Relaxed structures: Fm-3m TiN(100) on R-3m Sb2Te2Se(0001)

5 cells of TiN(100) on 3 of Sb2Te2Se(0001), with [001] along [1-210]; the film is strained by +3.1% and −0.8% in the plane and −0.2% along its normal. The learned potential PET-MAD placed the film on the substrate, for up to three pairs of terminations. DFT then relaxed up to 6 Å on each side of the interface, with the rest of the substrate held and the rest of the film rigid, and the same atoms of each slab alone.

The interface (30 N, 18 Sb, 9 Se, 18 Te and 30 Ti atoms), relaxed in r2SCAN+rVV10:
105
Lattice="4.1991 0 0 -2.0995 10.9095 0 0 0 56" pbc="T T F"
Te 2.105 3.635 7.534
Te 0.005 7.272 7.534
Te -2.095 10.908 7.534
Sb 2.103 1.214 9.258
Sb 0.004 4.85 9.258
Sb 2.103 8.486 9.258
Se 0.006 2.427 11.054
Se 2.105 6.063 11.054
Se 0.006 9.7 11.054
Sb 0 0 12.848
Sb 2.099 3.636 12.848
Sb 0 7.273 12.848
Te 2.099 1.212 14.582
Te 0 4.849 14.582
Te 2.099 8.485 14.582
Te 0 2.424 17.691
Te 2.099 6.061 17.691
Te 0 9.697 17.691
Sb 0 0 19.426
Sb 2.099 3.636 19.426
Sb 0 7.273 19.426
Se 2.099 1.212 21.207
Se 0 4.849 21.207
Se 2.099 8.485 21.207
Sb 0 2.424 22.988
Sb 2.099 6.061 22.988
Sb 0 9.697 22.988
Te 0 0 24.723
Te 2.099 3.636 24.723
Te 0 7.273 24.723
Te 2.099 1.212 27.832
Te 0 4.849 27.832
Te 2.099 8.485 27.832
Sb 0 2.424 29.566
Sb 2.099 6.061 29.566
Sb 0 9.697 29.566
Se 2.144 3.668 31.353
Se 2.068 10.897 31.382
Se -0.029 7.282 31.45
Sb -0.034 4.868 33.087
Sb 2.136 8.492 33.144
Sb 2.07 1.194 33.157
Te -0.057 2.393 34.898
Te 2.164 6.048 34.877
Te -0.04 9.78 34.915
N 1.739 1.821 37.884
Ti 3.835 1.833 37.947
N -0.376 4.021 37.903
N -0.379 8.336 37.911
N 1.737 10.531 37.888
Ti 1.724 4.011 38.004
Ti -0.386 6.176 38.017
N 1.707 6.184 37.95
Ti 1.723 8.347 38.014
Ti -0.366 10.524 37.958
Ti 1.73 1.803 39.997
N 3.828 1.813 39.976
Ti -0.375 3.982 40.019
N 1.725 3.991 39.989
N -0.378 6.177 40.004
Ti 1.72 6.177 40.039
Ti -0.375 8.371 40.023
N 1.724 8.367 39.996
N -0.37 10.546 39.978
Ti 1.73 10.563 40
N 1.727 1.814 42.129
Ti 3.827 1.814 42.083
N -0.374 3.995 42.138
Ti 1.726 3.996 42.09
Ti -0.375 6.177 42.096
N 1.725 6.178 42.148
N -0.374 8.361 42.14
Ti 1.726 8.362 42.091
Ti -0.373 10.543 42.084
N 1.727 10.543 42.13
Ti 1.724 1.813 44.239
N 3.826 1.813 44.211
Ti -0.375 3.995 44.239
N 1.726 3.994 44.211
N -0.373 6.176 44.211
Ti 1.724 6.177 44.239
Ti -0.375 8.359 44.239
N 1.726 8.358 44.211
N -0.373 10.54 44.211
Ti 1.725 10.541 44.239
N 1.726 1.811 46.333
Ti 3.824 1.812 46.313
N -0.374 3.993 46.333
Ti 1.724 3.994 46.313
Ti -0.376 6.176 46.313
N 1.726 6.175 46.333
N -0.374 8.357 46.333
Ti 1.724 8.357 46.313
Ti -0.376 10.539 46.313
N 1.726 10.539 46.333
Ti 1.726 1.81 48.303
Ti -0.373 3.992 48.303
Ti 1.726 6.174 48.303
Ti -0.374 8.356 48.303
Ti 1.726 10.538 48.303
N 3.826 1.814 48.475
N 1.727 3.996 48.475
N -0.373 6.178 48.475
N 1.727 8.36 48.475
N -0.373 10.542 48.475

The strained slab of Fm-3m TiN(100) alone (30 N and 30 Ti atoms), relaxed in r2SCAN+rVV10:
60
Lattice="4.1991 0 0 -2.0995 10.9095 0 0 0 24" pbc="T T F"
N 1.73 1.818 6.691
N -0.37 4.001 6.691
N 1.73 6.183 6.691
N -0.37 8.364 6.691
N 1.729 10.547 6.691
Ti 3.829 1.818 6.851
Ti 1.729 4 6.851
Ti -0.37 6.182 6.851
Ti 1.729 8.364 6.851
Ti -0.37 10.546 6.851
N 3.829 1.818 8.826
N 1.73 4.001 8.826
N -0.37 6.183 8.826
N 1.73 8.364 8.826
N -0.37 10.547 8.826
Ti 1.729 1.82 8.853
Ti -0.37 4 8.853
Ti 1.729 6.183 8.854
Ti -0.37 8.365 8.854
Ti 1.73 10.546 8.854
Ti 3.829 1.819 10.916
Ti 1.729 4.001 10.916
Ti -0.37 6.182 10.916
Ti 1.73 8.365 10.916
Ti -0.37 10.546 10.916
N 1.73 1.819 10.968
N -0.37 4.001 10.968
N 1.73 6.183 10.968
N -0.37 8.365 10.968
N 1.73 10.547 10.968
N 3.83 1.819 13.041
N 1.731 4.001 13.041
N -0.369 6.183 13.041
N 1.731 8.365 13.041
N -0.369 10.547 13.041
Ti 1.729 1.82 13.069
Ti -0.37 4.002 13.069
Ti 1.729 6.184 13.069
Ti -0.37 8.366 13.069
Ti 1.729 10.547 13.069
Ti 3.828 1.818 15.143
Ti 1.729 4 15.143
Ti -0.371 6.182 15.143
Ti 1.729 8.364 15.143
Ti -0.371 10.546 15.143
N 1.73 1.818 15.163
N -0.369 4 15.163
N 1.73 6.182 15.163
N -0.369 8.364 15.163
N 1.73 10.546 15.163
Ti 1.73 1.817 17.133
Ti -0.369 3.999 17.133
Ti 1.73 6.181 17.133
Ti -0.369 8.362 17.133
Ti 1.73 10.544 17.133
N 3.831 1.821 17.305
N 1.731 4.003 17.305
N -0.368 6.184 17.305
N 1.731 8.366 17.305
N -0.368 10.548 17.305
